Relaxed structures: Fm-3m Cu(111) on P6/mmm YCu5(0001)

4 cells of Cu(111) on 1 of YCu5(0001), with [1-10] along [11-20]; the film is strained by −1.1% and −1.1% in the plane and +0.7% along its normal. The learned potential PET-MAD placed the film on the substrate, for up to three pairs of terminations. DFT then relaxed up to 6 Å on each side of the interface, with the rest of the substrate held and the rest of the film rigid, and the same atoms of each slab alone.

The interface (Cu39Y3), relaxed in r2SCAN+rVV10:
42
Lattice="4.9949 0 0 -2.4974 4.3257 0 0 0 35.84" pbc="T T F"
Cu 2.495 1.444 6.821
Cu 0 2.886 6.821
Y 4.992 0.001 7.049
Cu 2.497 0 8.835
Cu -1.249 2.163 8.836
Cu 1.25 2.164 8.837
Cu 2.499 1.443 10.836
Cu 0 2.884 10.837
Y 0 0.001 10.886
Cu -1.245 2.161 12.831
Cu 1.251 2.16 12.832
Cu 0.003 4.322 12.83
Cu 2.505 1.435 14.801
Cu 0.006 2.878 14.812
Y -2.489 4.318 15.017
Cu 1.261 2.152 16.806
Cu 3.751 2.15 16.798
Cu 0.01 4.322 16.798
Cu -0.002 1.42 18.808
Cu 2.495 1.437 18.837
Cu -1.27 3.61 18.8
Cu 1.26 3.607 18.809
Cu 1.235 0.719 20.88
Cu 3.736 0.719 20.879
Cu -0.013 2.883 20.866
Cu 2.485 2.884 20.88
Cu 2.467 0.008 22.945
Cu 4.965 0.008 22.944
Cu 1.215 2.173 22.945
Cu 3.716 2.171 22.945
Cu -0.045 1.459 25.01
Cu 2.452 1.459 25.01
Cu -1.294 3.622 25.01
Cu 1.204 3.622 25.01
Cu 1.199 0.73 27.056
Cu 3.696 0.73 27.056
Cu -0.05 2.893 27.056
Cu 2.447 2.893 27.056
Cu 2.448 0.01 29.1
Cu 4.946 0.01 29.1
Cu 1.199 2.173 29.1
Cu 3.697 2.173 29.1

The strained slab of Fm-3m Cu(111) alone (Cu24), relaxed in r2SCAN+rVV10:
24
Lattice="4.9949 0 0 -2.4974 4.3257 0 0 0 24" pbc="T T F"
Cu 0.021 1.414 6.856
Cu 2.519 1.414 6.856
Cu -1.228 3.577 6.856
Cu 1.27 3.577 6.856
Cu 1.271 0.692 8.902
Cu 3.768 0.692 8.902
Cu 0.022 2.855 8.902
Cu 2.52 2.855 8.902
Cu 1.252 2.144 10.963
Cu 3.75 2.144 10.963
Cu 0.003 4.307 10.963
Cu 2.501 4.307 10.963
Cu -0.006 1.429 13.022
Cu 2.491 1.429 13.022
Cu -1.255 3.592 13.022
Cu 1.243 3.592 13.022
Cu 1.238 0.701 15.067
Cu 3.735 0.701 15.067
Cu -0.011 2.863 15.067
Cu 2.486 2.863 15.067
Cu 1.238 2.143 17.111
Cu 3.736 2.143 17.111
Cu -0.01 4.306 17.111
Cu 2.487 4.306 17.111

The interface (Cu39Y3), relaxed in r2SCAN+rVV10:
42
Lattice="4.9949 0 0 -2.4974 4.3257 0 0 0 35.84" pbc="T T F"
Cu 2.493 0.002 6.744
Cu 1.243 2.161 6.742
Cu 3.744 2.163 6.745
Y 4.994 0 8.616
Cu 2.496 1.444 8.688
Cu 0.001 2.885 8.688
Cu 2.494 0 10.671
Cu 1.248 2.163 10.673
Cu 3.745 2.162 10.671
Y 2.497 4.324 12.627
Cu 2.493 1.443 12.678
Cu 0.005 2.88 12.679
Cu -1.245 2.159 14.685
Cu 1.252 2.16 14.683
Cu 0.004 4.323 14.685
Y -2.491 4.321 16.438
Cu 2.504 1.437 16.733
Cu 0.003 2.881 16.733
Cu -1.242 2.161 18.786
Cu 1.251 2.159 18.775
Cu 0.003 4.317 18.786
Cu -2.495 4.322 19.092
Cu 2.486 1.446 20.884
Cu -0.012 1.472 20.971
Cu -1.24 3.597 20.981
Cu 1.214 3.597 20.971
Cu 1.216 0.741 23.012
Cu 3.708 0.741 23.008
Cu -0.035 2.902 23.043
Cu 2.462 2.898 23.012
Cu 2.443 0.03 25.083
Cu 4.94 0.03 25.083
Cu 1.194 2.192 25.083
Cu 3.692 2.192 25.083
Cu -0.06 1.464 27.129
Cu 2.438 1.464 27.129
Cu -1.308 3.627 27.129
Cu 1.189 3.627 27.129
Cu 1.19 0.743 29.172
Cu 3.687 0.743 29.172
Cu -0.059 2.906 29.172
Cu 2.439 2.906 29.172
